Relaxed structures: Fm-3m Ir2P(100) on P4/mmm TiAl(001)

1 cell of Ir2P(100) on 2 of TiAl(001), with [01-1] along [110]; the film is strained by +1.5% and +1.5% in the plane and −0.3% along its normal. The learned potential PET-MAD placed the film on the substrate, for up to three pairs of terminations. DFT then relaxed up to 6 Å on each side of the interface, with the rest of the substrate held and the rest of the film rigid, and the same atoms of each slab alone.

The interface (6 Al, 10 Ir, 5 P and 6 Ti atoms), relaxed in r2SCAN+rVV10:
27
Lattice="2.8062 2.8062 0 -2.8062 2.8062 0 0 0 38.4" pbc="T T F"
Al 1.4 1.404 7.181
Al 1.4 4.21 7.181
Ti -0.001 2.806 9.093
Ti 2.805 2.806 9.093
Al 1.402 1.403 11.132
Al 1.402 4.209 11.132
Ti 2.805 2.807 13.101
Ti -0.001 2.807 13.161
Al -1.404 1.404 15.189
Al 1.402 1.404 15.189
Ti -0.001 2.807 17.17
Ti -0.001 0.001 17.406
Ir -1.404 1.405 19.015
Ir 1.402 1.405 19.015
P -0.001 2.809 20.484
Ir -1.404 1.406 21.798
Ir 1.403 1.406 21.798
P -0.001 0.003 23.185
Ir -1.403 1.407 24.547
Ir 1.403 1.407 24.547
P 0 2.81 25.925
Ir -1.403 1.404 27.291
Ir 1.404 1.405 27.29
P 0.001 0.002 28.654
Ir -1.401 1.403 30.042
Ir -1.402 4.209 30.042
P 0.001 2.805 31.253

The strained slab of Fm-3m Ir2P(100) alone (10 Ir and 5 P atoms), relaxed in r2SCAN+rVV10:
15
Lattice="2.8062 2.8062 0 -2.8062 2.8062 0 0 0 25.6" pbc="T T F"
Ir -1.396 1.409 6.744
Ir 1.414 1.418 6.744
P 0.003 2.814 8.008
Ir -1.401 1.411 9.412
Ir 1.404 1.41 9.412
P 0 0.006 10.799
Ir -1.403 1.409 12.141
Ir 1.403 1.409 12.141
P 0 2.812 13.519
Ir -1.403 1.407 14.884
Ir 1.404 1.407 14.883
P 0.001 0.004 16.248
Ir -1.401 1.405 17.636
Ir 1.404 1.405 17.636
P 0.001 2.808 18.846

The interface (6 Al, 10 Ir, 5 P and 6 Ti atoms), relaxed in r2SCAN+rVV10:
27
Lattice="2.8062 2.8062 0 -2.8062 2.8062 0 0 0 38.4" pbc="T T F"
Ti -0.005 2.805 7.3
Ti 2.801 2.805 7.3
Al -1.404 1.406 9.22
Al 1.402 1.406 9.22
Ti -0.001 2.806 11.238
Ti 2.805 2.806 11.238
Al 1.402 1.404 13.287
Al 1.402 4.21 13.286
Ti -0.001 0.001 15.326
Ti -0.001 2.807 15.326
Al -1.404 1.405 17.302
Al 1.402 1.404 17.407
Ir -0.001 0.002 18.951
Ir -0.001 2.808 18.952
P -1.405 1.406 20.383
Ir -0.001 0.004 21.715
Ir -0.002 2.81 21.715
P 1.402 1.408 23.093
Ir -0.001 0.006 24.454
Ir -0.001 2.812 24.454
P -1.404 1.409 25.832
Ir 0 0.004 27.196
Ir -0.001 2.809 27.197
P 1.403 1.407 28.561
Ir 0 0.001 29.949
Ir 0.001 2.808 29.949
P -1.403 1.404 31.159
